Relaxed point defects in LiAl5Sb4Te2 (C2)

Each is one defect in a periodic cell, named by the atoms that it adds and removes. Nearby atoms may have rearranged, and its site needn't be the most stable one. Unless it was free, the lattice is the bulk crystal's, which may come from another functional.

One Te vacancy (Al20Li4Sb16Te7, charge +2), relaxed in r2SCAN+rVV10:
47
Lattice="11.0724 3.0703 -0.003 -4.1308 -3.0703 -10.3111 0 12.2812 0" pbc="T T T"
Sb 4.621 1.579 -9.913
Sb 4.66 7.666 -9.922
Li 2.622 -0.13 -9.539
Li 2.559 6.087 -9.529
Te 0.522 7.673 -8.927
Al -1.658 6.231 -8.662
Al -2.11 -0.291 -8.608
Sb 7.267 4.735 -8.222
Sb 7.288 10.832 -8.219
Al 5.241 9.176 -7.864
Al 5.235 3.028 -7.82
Te 3.091 4.624 -7.285
Te 3.028 10.688 -7.3
Al 0.89 9.135 -6.815
Sb -1.183 -1.507 -6.45
Sb -1.258 4.679 -6.487
Al 0.999 3.384 -6.338
Al 7.771 6.101 -6.01
Al 7.767 12.244 -6.044
Sb 5.626 1.502 -5.665
Sb 5.646 7.677 -5.671
Al 3.532 12.22 -5.178
Al 3.521 6.182 -5.121
Sb 1.359 1.427 -4.666
Sb 1.348 7.659 -4.665
Al -0.86 -0.012 -4.278
Al -0.82 6.162 -4.289
Sb 8.153 10.8 -3.859
Sb 8.144 4.647 -3.845
Al 6.087 2.998 -3.534
Al 6.091 9.163 -3.525
Te 3.902 4.502 -3.058
Te 3.909 10.662 -3.05
Al 1.68 3.056 -2.512
Al 1.737 9.15 -2.473
Sb -0.352 4.708 -2.137
Sb -0.333 10.811 -2.131
Al 8.619 6.212 -1.72
Al 8.619 12.328 -1.704
Te 6.449 7.667 -1.415
Te 6.42 13.787 -1.429
Li 4.398 6.075 -0.935
Li 4.403 12.159 -0.855
Sb 2.273 1.464 -0.497
Sb 2.309 7.636 -0.38
Al 11.004 3.254 -0.018
Al -0.004 6.385 -0.049

One Te vacancy (Al20Li4Sb16Te7, charge -2), loosely relaxed in r2SCAN+rVV10:
47
Lattice="11.0724 3.0703 -0.003 -4.1308 -3.0703 -10.3111 0 12.2812 0" pbc="T T T"
Sb 4.67 1.538 -9.973
Sb 4.684 7.689 -9.965
Li 2.557 -0.119 -9.596
Li 2.566 6.063 -9.573
Te 0.502 1.517 -8.919
Te 0.504 7.646 -8.849
Al -1.664 0.003 -8.569
Al -1.696 6.205 -8.549
Sb 7.296 4.691 -8.177
Sb 7.263 10.907 -8.14
Al 5.21 3.018 -7.876
Al 5.248 9.184 -7.871
Te 3.053 4.561 -7.355
Te 3.011 10.656 -7.315
Al 0.925 3.022 -6.799
Al 0.907 9.077 -6.685
Sb -1.185 -1.506 -6.372
Sb -1.166 4.646 -6.42
Al 7.795 6.144 -5.987
Al 7.675 12.387 -5.925
Sb 5.637 7.692 -5.713
Sb 5.451 1.65 -5.57
Al 3.405 -0.027 -5.199
Al 3.882 5.751 -4.984
Sb 1.312 1.547 -4.598
Sb 1.575 7.486 -4.637
Al -0.961 0.076 -4.215
Al -0.697 6.123 -4.233
Sb 7.856 4.585 -3.836
Sb 8.211 10.786 -3.844
Al 4.918 3.564 -3.6
Al 6.106 9.162 -3.568
Te 3.912 10.692 -3.045
Al 2.327 3.037 -2.49
Al 1.715 9.149 -2.523
Sb -0.084 4.568 -2.151
Sb -0.352 10.826 -2.122
Al 8.727 6.145 -1.834
Al 8.505 12.429 -1.715
Te 6.348 1.646 -1.593
Te 6.454 7.583 -1.494
Li 4.297 5.96 -0.963
Li 4.469 12.235 -0.78
Sb 2.279 7.703 -0.381
Sb 2.297 1.47 -0.338
Al 0.005 0.213 -0.008
Al 0.019 6.307 -0.047

One Te vacancy (Al20Li4Sb16Te7, charge -1, atomic moments summing to 0.3 μB), loosely relaxed in r2SCAN+rVV10:
47
Lattice="11.0724 3.0703 -0.003 -4.1308 -3.0703 -10.3111 0 12.2812 0" pbc="T T T"
Sb 4.676 1.533 -9.957
Sb 4.652 7.715 -9.972
Li 2.564 -0.101 -9.552
Li 2.588 6.046 -9.497
Te 0.514 1.547 -8.938
Te 0.509 7.634 -8.868
Al -1.651 0.037 -8.596
Al -1.693 6.194 -8.57
Sb 7.29 4.698 -8.199
Sb 7.27 10.888 -8.168
Al 5.225 3.017 -7.864
Al 5.24 9.169 -7.855
Te 3.018 10.65 -7.307
Te 3.079 4.55 -7.246
Al 0.908 3.031 -6.807
Al 0.914 9.066 -6.709
Sb -1.172 -1.508 -6.419
Sb -1.181 4.651 -6.43
Al 7.782 6.149 -6.018
Al 7.713 12.354 -5.968
Sb 5.618 7.662 -5.671
Sb 5.5 1.592 -5.606
Al 3.425 12.24 -5.192
Al 3.804 5.775 -4.893
Sb 1.313 1.528 -4.64
Sb 1.54 7.494 -4.619
Al -0.736 6.135 -4.252
Al -0.941 0.039 -4.245
Sb 7.919 4.606 -3.862
Sb 8.193 10.798 -3.851
Al 5.29 3.436 -3.57
Al 6.101 9.163 -3.544
Te 3.905 10.685 -3.039
Al 2.107 3.054 -2.531
Al 1.706 9.153 -2.508
Sb -0.173 4.606 -2.154
Sb -0.352 10.839 -2.126
Al 8.679 6.148 -1.798
Al 8.507 12.45 -1.737
Te 6.307 1.683 -1.561
Te 6.448 7.606 -1.453
Li 4.307 5.978 -0.973
Li 4.449 12.211 -0.79
Sb 2.324 1.513 -0.383
Sb 2.274 7.686 -0.391
Al 0.017 0.231 -0.022
Al -0.007 6.338 -0.048

One Te vacancy (Al20Li4Sb16Te7, charge -3, atomic moments summing to 0.4 μB), relaxed in r2SCAN+rVV10:
47
Lattice="11.0724 3.0703 -0.003 -4.1308 -3.0703 -10.3111 0 12.2812 0" pbc="T T T"
Sb 4.671 1.539 -9.953
Sb 4.695 7.684 -9.938
Li 2.56 -0.11 -9.577
Li 2.564 6.039 -9.581
Te 0.481 1.541 -8.963
Te 0.504 7.66 -8.875
Al -1.666 0.007 -8.589
Al -1.678 6.169 -8.59
Sb 7.294 4.693 -8.17
Sb 7.293 10.885 -8.164
Al 5.208 3.018 -7.845
Al 5.263 9.173 -7.829
Te 3.051 4.563 -7.324
Te 3.03 10.679 -7.295
Al 0.925 3.013 -6.817
Al 0.896 9.104 -6.7
Sb -1.174 -1.474 -6.374
Sb -1.176 4.641 -6.43
Al 7.768 6.148 -5.974
Al 7.702 12.373 -5.948
Sb 5.558 7.627 -5.683
Sb 5.525 1.66 -5.538
Al 3.451 0.014 -5.181
Al 3.775 5.645 -4.815
Sb 1.534 7.51 -4.661
Sb 1.393 1.622 -4.573
Al -0.855 0.116 -4.22
Al -0.731 6.142 -4.244
Sb 7.947 4.571 -3.835
Sb 8.179 10.776 -3.844
Al 6.08 9.125 -3.569
Al 5.15 3.581 -3.484
Te 3.907 10.69 -3.043
Al 2.353 3.306 -2.502
Al 1.707 9.14 -2.532
Sb -0.197 4.599 -2.145
Sb -0.339 10.831 -2.123
Al 8.656 6.172 -1.804
Al 8.542 12.397 -1.701
Te 6.405 1.601 -1.548
Te 6.326 7.523 -1.485
Li 4.157 5.68 -1.247
Li 4.428 12.273 -0.792
Sb 2.27 1.554 -0.414
Sb 2.305 7.649 -0.422
Al 0.023 0.234 -0.013
Al 0.011 6.303 -0.045

One Sb vacancy (Al20Li4Sb15Te8, charge +3), relaxed in r2SCAN+rVV10:
47
Lattice="11.0724 3.0703 -0.003 -4.1308 -3.0703 -10.3111 0 12.2812 0" pbc="T T T"
Al 6.471 12.077 -10.2
Sb 4.705 1.637 -9.925
Sb 4.657 7.61 -9.899
Li 2.667 -0.078 -9.481
Li 2.486 6.099 -9.495
Te 0.448 7.788 -9.006
Te 0.57 1.5 -8.901
Al -1.606 6.17 -8.644
Sb 7.249 4.73 -8.237
Sb 7.32 10.727 -8.119
Al -1.574 0.383 -8.032
Al 5.25 3.033 -7.779
Al 5.23 9.091 -7.817
Te 3.067 4.563 -7.302
Te 3.082 10.658 -7.314
Al 0.926 3.047 -6.796
Al 0.944 9.133 -6.834
Sb -1.169 4.651 -6.467
Sb -1.179 10.686 -6.382
Al 7.782 6.17 -6.047
Al 7.728 12.249 -6.005
Sb 5.604 1.492 -5.648
Sb 5.621 7.648 -5.615
Al 3.499 6.13 -5.184
Al 3.541 12.174 -5.185
Sb 1.365 1.386 -4.718
Sb 1.358 7.636 -4.691
Al -0.817 6.156 -4.312
Al -0.857 -0.019 -4.239
Sb 8.142 4.644 -3.904
Sb 8.135 10.763 -3.853
Al 6.109 2.976 -3.532
Al 6.078 9.132 -3.47
Al 1.628 3.379 -3.064
Te 3.959 4.554 -3.034
Te 3.894 10.672 -3.024
Al 1.745 9.127 -2.506
Sb -0.371 4.725 -2.09
Sb -0.355 10.742 -2.147
Al 8.602 6.183 -1.786
Al 8.555 12.263 -1.685
Te 6.416 1.545 -1.384
Te 6.449 7.628 -1.38
Li 4.26 12.329 -0.902
Li 4.388 6.051 -0.809
Sb 2.34 7.665 -0.425
Al 0.052 6.438 -0.025

One Sb vacancy (Al20Li4Sb15Te8, charge -3), loosely relaxed in r2SCAN+rVV10:
47
Lattice="11.0724 3.0703 -0.003 -4.1308 -3.0703 -10.3111 0 12.2812 0" pbc="T T T"
Al 6.939 0.249 -10.255
Al 6.916 6.383 -10.263
Sb 4.674 7.774 -9.856
Li 2.608 -0.187 -9.754
Sb 4.702 1.6 -9.751
Li 2.583 6.133 -9.501
Te 0.547 1.521 -8.923
Te 0.521 7.751 -8.857
Al -1.671 0.076 -8.567
Al -1.671 6.258 -8.545
Sb 7.289 4.746 -8.144
Sb 7.313 10.933 -8.075
Al 5.254 9.257 -7.752
Al 5.303 3.022 -7.486
Te 3.032 4.606 -7.29
Te 3.105 10.815 -7.204
Al 0.916 3.019 -6.784
Al 0.951 9.257 -6.737
Sb -1.16 -1.465 -6.394
Sb -1.165 4.664 -6.439
Al 7.825 6.135 -5.931
Al 7.723 12.426 -5.858
Sb 5.604 7.654 -5.613
Al 5.738 1.633 -5.297
Al 3.458 6.092 -5.081
Al 3.628 0.174 -4.984
Sb 1.309 1.531 -4.609
Sb 1.358 7.69 -4.619
Al -0.897 0.096 -4.238
Al -0.777 6.118 -4.247
Sb 7.938 4.517 -3.85
Sb 8.202 10.741 -3.831
Al 6.077 9.158 -3.469
Te 3.954 4.393 -3.167
Te 3.89 10.663 -2.934
Al 1.724 3.135 -2.483
Al 1.685 9.215 -2.426
Sb -0.393 4.691 -2.057
Sb -0.377 10.875 -2.077
Te 6.414 1.56 -1.91
Al 8.59 6.076 -1.73
Al 8.536 12.372 -1.706
Te 6.425 7.63 -1.366
Li 4.281 5.997 -0.958
Li 4.487 12.343 -0.805
Sb 2.271 1.581 -0.392
Sb 2.254 7.71 -0.342

One Sb vacancy (Al20Li4Sb15Te8, charge -1), relaxed in r2SCAN+rVV10:
47
Lattice="11.0724 3.0703 -0.003 -4.1308 -3.0703 -10.3111 0 12.2812 0" pbc="T T T"
Al -3.641 -2.348 -10.035
Sb 4.848 1.524 -9.941
Sb 4.725 7.672 -9.903
Li 2.614 -0.012 -9.543
Li 2.481 6.211 -9.503
Te 0.206 1.182 -9.068
Te 0.361 7.907 -9.099
Al -2.067 -0.45 -8.681
Al -1.683 6.228 -8.65
Sb 7.26 4.647 -8.211
Sb 7.315 10.898 -8.187
Al 5.156 3.069 -7.832
Al 5.291 9.187 -7.828
Te 2.909 4.495 -7.35
Te 3.054 10.661 -7.327
Al 0.729 2.81 -6.974
Al 0.842 9.165 -6.836
Sb -1.193 4.631 -6.521
Sb -1.232 10.743 -6.336
Al 7.775 6.126 -6.059
Al 7.778 12.19 -5.927
Sb 5.618 1.495 -5.66
Sb 5.619 7.661 -5.626
Al 3.468 6.06 -5.185
Al 3.47 12.236 -5.198
Sb 1.356 1.513 -4.742
Sb 1.356 7.649 -4.702
Al -0.741 6.045 -4.27
Al -0.758 0.004 -4.215
Sb 8.186 4.665 -3.868
Sb 8.246 10.753 -3.744
Al 6.097 3.036 -3.535
Al 6.111 9.154 -3.437
Te 3.875 4.465 -3.087
Te 3.919 10.724 -3.015
Al 1.704 9.227 -2.503
Al 1.879 2.626 -2.261
Sb -0.171 4.555 -2.131
Sb -0.174 11.066 -1.915
Al 8.685 6.213 -1.709
Al 8.735 12.442 -1.619
Te 6.418 13.781 -1.43
Te 6.458 7.619 -1.342
Li 4.342 5.979 -0.864
Li 3.767 12.789 -0.933
Sb 2.291 7.683 -0.436
Al 0.037 6.294 -0.049

One Sb vacancy (Al20Li4Sb15Te8, charge -2, atomic moments summing to 0.3 μB), relaxed in r2SCAN+rVV10:
47
Lattice="11.0724 3.0703 -0.003 -4.1308 -3.0703 -10.3111 0 12.2812 0" pbc="T T T"
Al -3.595 -2.331 -10.253
Sb 4.859 1.513 -9.939
Sb 4.705 7.672 -9.902
Li 2.644 -0.014 -9.538
Li 2.482 6.202 -9.492
Te 0.359 7.879 -9.076
Te 0.34 1.305 -8.991
Al -1.928 -0.418 -8.883
Al -1.711 6.227 -8.631
Sb 7.298 10.939 -8.26
Sb 7.334 4.624 -8.213
Al 5.215 3.061 -7.84
Al 5.303 9.21 -7.846
Te 2.988 4.527 -7.318
Te 3.045 10.656 -7.305
Al 0.821 2.863 -6.904
Al 0.822 9.163 -6.819
Sb -1.172 4.63 -6.5
Sb -1.238 -1.495 -6.427
Al 7.791 6.116 -6.059
Al 7.785 12.212 -5.989
Sb 5.612 1.494 -5.65
Sb 5.622 7.658 -5.653
Al 3.443 12.254 -5.179
Al 3.507 6.062 -5.143
Sb 1.349 1.536 -4.652
Sb 1.364 7.633 -4.696
Al -0.77 -0.03 -4.257
Al -0.743 6.034 -4.249
Sb 8.18 4.65 -3.862
Sb 8.212 10.734 -3.805
Al 6.072 3.039 -3.516
Al 6.073 9.158 -3.472
Te 3.846 4.445 -3.053
Te 3.883 10.728 -2.998
Al 1.661 9.205 -2.503
Al 1.822 2.549 -2.063
Sb -0.193 4.543 -2.094
Sb -0.277 10.973 -1.978
Al 8.656 6.204 -1.694
Al 8.68 12.38 -1.676
Te 6.439 7.642 -1.362
Te 6.386 13.763 -1.416
Li 4.345 5.993 -0.854
Li 3.713 12.834 -0.838
Sb 2.273 7.681 -0.423
Al 0.018 6.288 -0.017

One Sb vacancy (Al20Li4Sb15Te8, charge -4, atomic moments summing to 0.3 μB), loosely relaxed in r2SCAN+rVV10:
47
Lattice="11.0724 3.0703 -0.003 -4.1308 -3.0703 -10.3111 0 12.2812 0" pbc="T T T"
Al 6.923 0.241 -10.279
Al -4.107 3.282 -10.257
Sb 4.719 7.709 -9.864
Sb 4.693 1.617 -9.826
Li 2.636 -0.15 -9.604
Li 2.595 6.105 -9.502
Te 0.549 1.534 -8.911
Te 0.502 7.705 -8.89
Al -1.661 0.065 -8.577
Al -1.697 6.249 -8.553
Sb 7.288 4.707 -8.148
Sb 7.293 10.927 -8.081
Al 5.243 9.223 -7.771
Al 5.314 2.912 -7.536
Te 3.039 4.588 -7.287
Te 3.088 10.751 -7.22
Al 0.905 3.035 -6.768
Al 0.929 9.238 -6.784
Sb -1.174 -1.478 -6.408
Sb -1.199 4.664 -6.43
Al 7.818 6.076 -5.916
Al 7.633 12.474 -5.889
Sb 5.606 7.622 -5.612
Al 5.79 1.816 -5.255
Al 3.771 0.278 -5.115
Al 3.436 6.078 -5.066
Sb 1.369 1.516 -4.632
Sb 1.33 7.692 -4.648
Al -0.878 0.116 -4.264
Al -0.82 6.137 -4.239
Sb 7.92 4.467 -3.824
Sb 8.163 10.79 -3.838
Al 6.064 9.166 -3.479
Te 3.916 4.493 -3.059
Te 3.897 10.691 -2.996
Al 1.727 3.139 -2.503
Al 1.711 9.231 -2.459
Sb -0.394 4.693 -2.06
Sb -0.382 10.864 -2.109
Al 8.603 6.074 -1.791
Al 8.516 12.38 -1.652
Te 6.437 1.571 -1.581
Te 6.436 7.622 -1.384
Li 4.299 6.043 -0.895
Li 4.457 12.294 -0.822
Sb 2.27 1.571 -0.409
Sb 2.269 7.728 -0.361

One Li vacancy (Al20Li3Sb16Te8, charge -1), relaxed in r2SCAN+rVV10:
47
Lattice="11.0724 3.0703 -0.003 -4.1308 -3.0703 -10.3111 0 12.2812 0" pbc="T T T"
Sb 4.695 1.517 -9.924
Sb 4.661 7.682 -9.913
Li 2.578 -0.11 -9.548
Li 2.497 6.141 -9.488
Te 0.443 7.801 -9.036
Te 0.514 1.509 -8.91
Al -1.671 -0.005 -8.663
Al -1.626 6.225 -8.624
Sb 7.3 4.68 -8.212
Sb 7.296 10.834 -8.21
Al 5.236 3.028 -7.84
Al 5.237 9.183 -7.838
Te 3.03 4.547 -7.303
Te 3.037 10.679 -7.269
Al 0.869 3.002 -6.795
Al 0.855 9.122 -6.842
Sb -1.204 -1.496 -6.453
Sb -1.202 4.651 -6.462
Al 7.762 6.127 -6.037
Al 7.761 12.27 -6.035
Sb 5.595 1.509 -5.645
Sb 5.599 7.655 -5.644
Al 3.473 6.1 -5.158
Al 3.484 12.215 -5.113
Sb 1.353 1.505 -4.655
Sb 1.347 7.654 -4.674
Al -0.813 -0.008 -4.285
Al -0.811 6.128 -4.279
Sb 8.148 4.643 -3.856
Sb 8.153 10.786 -3.856
Al 6.094 2.971 -3.469
Al 6.035 9.19 -3.503
Te 3.904 4.521 -3.039
Te 3.912 10.743 -2.927
Al 1.731 9.208 -2.5
Al 1.717 2.996 -2.432
Sb -0.33 4.69 -2.108
Sb -0.357 10.839 -2.11
Al 8.622 6.195 -1.705
Al 8.569 12.368 -1.699
Te 6.442 7.668 -1.403
Te 6.296 13.675 -1.414
Li 4.362 6.073 -0.833
Sb 2.435 1.428 -0.439
Sb 2.27 7.691 -0.41
Al 0.075 0.248 -0.02
Al -0.001 6.37 -0.001

One Al vacancy (Al19Li4Sb16Te8, charge -3), relaxed in r2SCAN+rVV10:
47
Lattice="11.0724 3.0703 -0.003 -4.1308 -3.0703 -10.3111 0 12.2812 0" pbc="T T T"
Sb 4.697 1.557 -9.885
Sb 4.686 7.685 -9.924
Li 2.576 6.083 -9.49
Li 2.605 -0.114 -9.44
Te 0.511 1.542 -8.887
Te 0.47 7.658 -8.926
Al -1.659 0.041 -8.597
Al -1.702 6.185 -8.6
Sb 7.292 4.699 -8.186
Sb 7.265 10.837 -8.168
Al 5.123 9.231 -7.834
Al 5.297 2.978 -7.721
Te 3.043 4.526 -7.281
Te 3.035 10.7 -7.223
Al 0.949 9.194 -6.848
Al 0.876 2.955 -6.673
Sb -1.184 -1.5 -6.438
Sb -1.196 4.648 -6.445
Al 7.754 6.155 -6.017
Al 7.686 12.387 -6.024
Sb 5.403 1.374 -5.618
Sb 5.589 7.673 -5.648
Al 3.468 6.106 -5.159
Sb 1.56 1.375 -4.697
Sb 1.34 7.665 -4.67
Al -0.714 0.084 -4.317
Al -0.835 6.166 -4.286
Sb 8.161 4.633 -3.872
Sb 8.11 10.795 -3.889
Al 6.091 2.955 -3.648
Al 5.976 9.201 -3.472
Te 3.887 10.711 -3.112
Te 3.907 4.522 -3.043
Al 1.662 2.981 -2.595
Al 1.815 9.226 -2.494
Sb -0.324 10.834 -2.151
Sb -0.346 4.697 -2.132
Al 8.627 6.171 -1.711
Al 8.626 12.332 -1.737
Te 6.459 1.549 -1.434
Te 6.45 7.641 -1.401
Li 4.363 12.185 -0.898
Li 4.349 6.069 -0.828
Sb 2.269 1.564 -0.425
Sb 2.247 7.676 -0.402
Al 0.013 0.193 -0.007
Al 11.067 9.409 -0.007

One interstitial Te atom (Al20Li4Sb16Te9, charge -2), loosely relaxed in r2SCAN+rVV10:
49
Lattice="11.0724 3.0703 -0.003 -4.1308 -3.0703 -10.3111 0 12.2812 0" pbc="T T T"
Al -4.068 -2.842 -10.29
Al 6.581 6.107 -10.233
Te -0.262 7.15 -10.178
Sb 4.743 1.519 -9.915
Sb 4.455 7.676 -9.911
Li 2.288 6.03 -9.623
Li 2.603 -0.004 -9.506
Te 0.538 1.551 -8.92
Al -1.616 0.069 -8.596
Al -1.859 5.928 -8.551
Sb 7.273 10.809 -8.183
Sb 7.301 4.625 -8.102
Al 5.196 9.179 -7.854
Al 5.356 2.895 -7.786
Te 3.195 4.331 -7.36
Te 1.51 7.247 -7.371
Te 3.071 10.799 -7.311
Al 0.951 3.022 -6.8
Sb -1.145 -1.512 -6.436
Sb -1.075 4.717 -6.308
Al 1.117 9.405 -6.134
Al 7.839 6.178 -6.01
Al 7.859 12.211 -6.01
Sb 5.611 7.645 -5.706
Sb 5.751 1.491 -5.608
Al 3.208 6.408 -5.468
Al 3.575 0.084 -5.274
Sb 1.383 1.511 -4.656
Al -0.741 -0.062 -4.234
Al -0.559 6.286 -4.166
Sb 8.191 4.589 -3.898
Sb 1.581 7.944 -3.931
Sb 8.272 10.761 -3.844
Al 6.135 9.184 -3.607
Al 6.054 3.077 -3.526
Te 4.051 10.807 -3.27
Te 3.869 4.6 -3.2
Al 1.758 3.085 -2.48
Sb -0.415 4.599 -2.127
Sb -0.19 10.818 -2.025
Al 8.578 6.105 -1.762
Al 2.049 9.321 -1.667
Al 8.738 12.332 -1.706
Te 6.409 7.588 -1.524
Te 6.601 1.621 -1.421
Li 4.45 12.448 -1.12
Li 4.23 6.077 -0.896
Sb 2.323 1.585 -0.395
Sb 1.922 7.221 -0.105

One interstitial Te atom (Al20Li4Sb16Te9, charge -1, atomic moments summing to 0.5 μB), relaxed in r2SCAN+rVV10:
49
Lattice="11.0724 3.0703 -0.003 -4.1308 -3.0703 -10.3111 0 12.2812 0" pbc="T T T"
Al -4.066 -2.84 -10.296
Al 6.603 6.158 -10.296
Te -0.131 7.141 -10.044
Sb 4.736 1.511 -9.911
Sb 4.466 7.689 -9.896
Li 2.379 5.983 -9.566
Li 2.594 -0.004 -9.495
Te 0.533 1.561 -8.928
Al -1.617 0.079 -8.612
Al -1.878 5.912 -8.58
Sb 7.311 4.663 -8.151
Sb 7.281 10.809 -8.195
Al 5.364 2.918 -7.807
Al 5.206 9.188 -7.844
Te 3.178 4.344 -7.36
Te 1.387 7.269 -7.303
Te 3.076 10.8 -7.295
Al 0.929 3.012 -6.795
Sb -1.187 -1.476 -6.431
Sb -1.119 4.681 -6.334
Al 1.075 9.483 -6.149
Al 7.812 6.155 -6.014
Al 7.846 12.208 -6.015
Sb 5.604 7.646 -5.698
Sb 5.73 1.485 -5.621
Al 3.276 6.311 -5.426
Al 3.544 0.079 -5.245
Sb 1.368 1.514 -4.645
Al -0.762 -0.042 -4.23
Al -0.625 6.246 -4.194
Sb 1.539 7.883 -4.018
Sb 8.172 4.591 -3.897
Sb 8.249 10.768 -3.84
Al 6.146 9.15 -3.578
Al 6.057 3.059 -3.535
Te 3.871 4.586 -3.196
Te 4.066 10.805 -3.198
Al 1.75 3.081 -2.474
Sb -0.424 4.59 -2.141
Sb -0.187 10.817 -2.042
Al 8.577 6.091 -1.757
Al 2.124 9.418 -1.763
Al 8.731 12.332 -1.701
Te 6.43 7.59 -1.49
Te 6.61 1.629 -1.419
Li 4.477 12.446 -1.049
Li 4.28 6.056 -0.915
Sb 2.329 1.577 -0.397
Sb 1.978 7.264 -0.222

One interstitial Te atom (Al20Li4Sb16Te9, charge -3, atomic moments summing to 0.3 μB), relaxed in r2SCAN+rVV10:
49
Lattice="11.0724 3.0703 -0.003 -4.1308 -3.0703 -10.3111 0 12.2812 0" pbc="T T T"
Al -4.089 -2.858 -10.284
Al 6.62 6.116 -10.225
Te -0.259 7.172 -10.191
Sb 4.744 1.528 -9.917
Sb 4.485 7.65 -9.884
Li 2.286 6.046 -9.61
Li 2.607 -0.006 -9.525
Te 0.512 1.512 -8.937
Al -1.663 0.052 -8.606
Al -1.827 5.935 -8.545
Sb 7.289 10.8 -8.169
Sb 7.282 4.635 -8.089
Al 5.334 2.902 -7.786
Al 5.22 9.159 -7.828
Te 3.145 4.3 -7.446
Te 1.491 7.309 -7.369
Te 3.121 10.825 -7.317
Al 0.933 2.99 -6.822
Sb -1.156 -1.511 -6.457
Sb -1.079 4.702 -6.304
Al 1.146 9.475 -6.11
Al 7.809 6.189 -5.99
Al 7.853 12.224 -6.002
Sb 5.539 7.602 -5.682
Sb 5.775 1.54 -5.58
Al 3.095 6.337 -5.44
Al 3.607 0.116 -5.27
Sb 1.391 1.5 -4.665
Al -0.726 -0.082 -4.246
Al -0.528 6.318 -4.201
Sb 8.22 4.591 -3.884
Sb 1.579 8.008 -3.935
Sb 8.268 10.742 -3.853
Al 6.113 9.164 -3.621
Al 6.091 3.084 -3.438
Te 4.053 10.818 -3.281
Te 3.894 4.568 -3.203
Al 1.76 3.096 -2.502
Sb -0.399 4.634 -2.141
Sb -0.21 10.811 -2.016
Al 8.602 6.129 -1.76
Al 2.038 9.341 -1.666
Al 8.754 12.275 -1.698
Te 6.416 7.593 -1.518
Te 6.632 13.832 -1.398
Li 4.418 12.471 -1.155
Li 4.252 6.044 -0.916
Sb 2.285 1.586 -0.417
Sb 1.963 7.232 -0.108

One interstitial Sb atom (Al20Li4Sb17Te8, charge +1), loosely relaxed in r2SCAN+rVV10:
49
Lattice="11.0724 3.0703 -0.003 -4.1308 -3.0703 -10.3111 0 12.2812 0" pbc="T T T"
Al 6.897 0.276 -10.244
Sb 4.488 7.744 -9.875
Sb 4.564 1.471 -9.819
Li 2.508 -0.198 -9.467
Li 2.539 5.958 -9.407
Te 0.504 1.477 -8.878
Sb 7.113 7.041 -8.941
Te 0.558 7.698 -8.87
Al -1.631 -0.016 -8.576
Al -1.629 6.251 -8.545
Sb 7.277 10.841 -8.186
Sb 7.262 4.431 -7.892
Al 5.078 2.919 -7.72
Al 5.223 9.193 -7.715
Te 2.991 4.513 -7.2
Te 3.006 10.678 -7.188
Al 0.846 2.958 -6.76
Al 0.853 9.151 -6.723
Sb -1.252 4.552 -6.487
Sb -1.242 -1.513 -6.385
Al 7.73 12.246 -5.995
Al 7.717 6.069 -5.851
Sb 5.569 1.451 -5.551
Sb 5.555 7.625 -5.559
Al 3.438 6.077 -5.076
Al 3.44 12.223 -5.063
Sb 1.315 1.49 -4.617
Sb 1.261 7.56 -4.636
Al -0.864 0.024 -4.251
Al -0.883 5.975 -4.312
Sb 8.124 10.697 -3.877
Sb 8.112 4.626 -3.691
Al 6.06 2.959 -3.431
Al 6.001 9.162 -3.446
Te 3.865 4.471 -2.994
Te 3.822 10.633 -2.975
Al 1.514 9.158 -2.514
Al 1.664 3.009 -2.444
Sb -0.424 4.616 -2.08
Sb -0.37 10.944 -2.062
Al 8.714 12.308 -1.813
Al 8.518 6.182 -1.56
Al -0.313 7.24 -1.502
Te 6.456 13.684 -1.382
Te 6.32 7.646 -1.334
Li 4.325 5.934 -0.8
Li 4.328 12.184 -0.814
Sb 2.25 1.518 -0.37
Sb 2.365 7.758 -0.426

One interstitial Sb atom (Al20Li4Sb17Te8, charge -1), loosely relaxed in r2SCAN+rVV10:
49
Lattice="11.0724 3.0703 -0.003 -4.1308 -3.0703 -10.3111 0 12.2812 0" pbc="T T T"
Sb 4.54 1.473 -9.93
Sb 4.733 7.602 -9.867
Li 2.409 -0.139 -9.693
Li 2.505 6.151 -9.604
Te 0.455 7.771 -8.999
Te 0.468 1.503 -8.74
Al -1.718 0.024 -8.596
Al -1.705 6.278 -8.606
Sb 7.272 4.663 -8.202
Sb 7.257 10.894 -8.19
Al 5.212 3.009 -7.908
Al 5.247 9.215 -7.864
Te 3.004 4.517 -7.473
Te 3.031 10.732 -7.342
Al 0.812 9.254 -6.885
Al 0.882 3.03 -6.71
Sb -1.188 4.668 -6.495
Sb -1.24 -1.447 -6.428
Al 7.788 6.139 -6.076
Al 7.762 12.285 -6.02
Sb 5.609 1.528 -5.695
Sb 5.628 7.67 -5.725
Al 3.442 6.175 -5.438
Al 3.497 12.272 -5.185
Sb 1.306 7.741 -4.799
Sb 1.444 1.571 -4.582
Al -0.694 0.025 -4.277
Al -0.763 6.086 -4.31
Sb 8.275 4.669 -3.91
Sb 8.21 10.708 -3.93
Al 6.089 9.143 -3.568
Al 6.467 2.792 -3.543
Te 3.957 10.697 -3.073
Sb 2.953 5.419 -3.039
Al 1.798 9.15 -2.547
Al 1.615 3.187 -2.441
Sb -0.572 4.665 -2.069
Sb -0.23 10.811 -2.132
Te 4.746 3.669 -1.925
Al 8.934 12.081 -1.754
Al 8.43 6.173 -1.687
Te 6.8 13.459 -1.479
Te 6.287 7.672 -1.441
Li 4.358 12.395 -0.935
Li 4.345 6.088 -0.646
Sb 2.137 1.555 -0.409
Sb 2.259 7.73 -0.354
Al 10.982 3.288 -0.006
Al 0.032 6.304 -0.001
